Computed properties of RaFAt (P4/nmm)

The starting structure is a guess, made by putting other elements into another crystal's structure, with its cell estimated from like compounds, by learned potentials and a fit to DFT's volumes.

Structure relaxed by HSE06 in our DFT code. Also run on that structure: r2SCAN+rVV10+SOC (our DFT code). Relaxed separately: r2SCAN (our DFT code).

Computing times, on virtual CPUs of a shared AMD EPYC server
Method | k-points | One run
HSE06 (our DFT code) | 6×6×3 | 65 s on 6 CPUs
HSE06 (VASP) | 3×3×2 | not given
r2SCAN (our DFT code) | 6×6×3 | 56 s on 1 CPU
r2SCAN+rVV10+SOC (our DFT code) | 6×6×3 | 64 s on 2 CPUs
mBEEF (VASP) | 6×6×3 | not given
HISS (our DFT code) | 3×3×2 | 1.8 min on 1 CPU
One run is the wall time to compute the 6-atom cell from scratch, at fixed geometry with those k-points, plus any analysis of its bands, orbitals and charges, which differs between methods. Semilocal runs correct the energies, forces and stresses of HSE06 (VASP) and HISS (our DFT code) for a coarse k-mesh, and a single run's time leaves them out.

Spin-orbit coupling splits the 6p bands of At by 2 eV or more, so the gaps, masses and densities of states of a method without it are rough.

The crystal is tetragonal (P4/nmm). Its primitive cell in extended XYZ format, in Å:
6
Lattice="4.8199 0 0 0 4.8199 0 0 0 8.6269" pbc="T T T"
F 0 0 0
F 2.41 2.41 0
At 2.41 0 5.643
At 0 2.41 2.984
Ra 2.41 0 1.388
Ra 0 2.41 7.239

Ra has 4 At at 3.76 and 4 F at 2.78 Å.

At 0 K, PBEsol in our DFT code finds no imaginary vibration at the zone centre.

Property | HSE06 | r2SCAN | r2SCAN+rVV10+SOC
Band gap (eV) | 4.02 | 3.83 | 2.84
Formation energy (eV/atom) | −3.047 | −3.142 | n/a
Volume per atom (Å³) | 33.40 | 33.14 | n/a
Harmonic-mean electron mass (m_e) | n/a | 0.223 | 0.212

In HSE06 the gap is direct; the valence edge is mainly At p; the conduction edge is mainly At s and Ra s.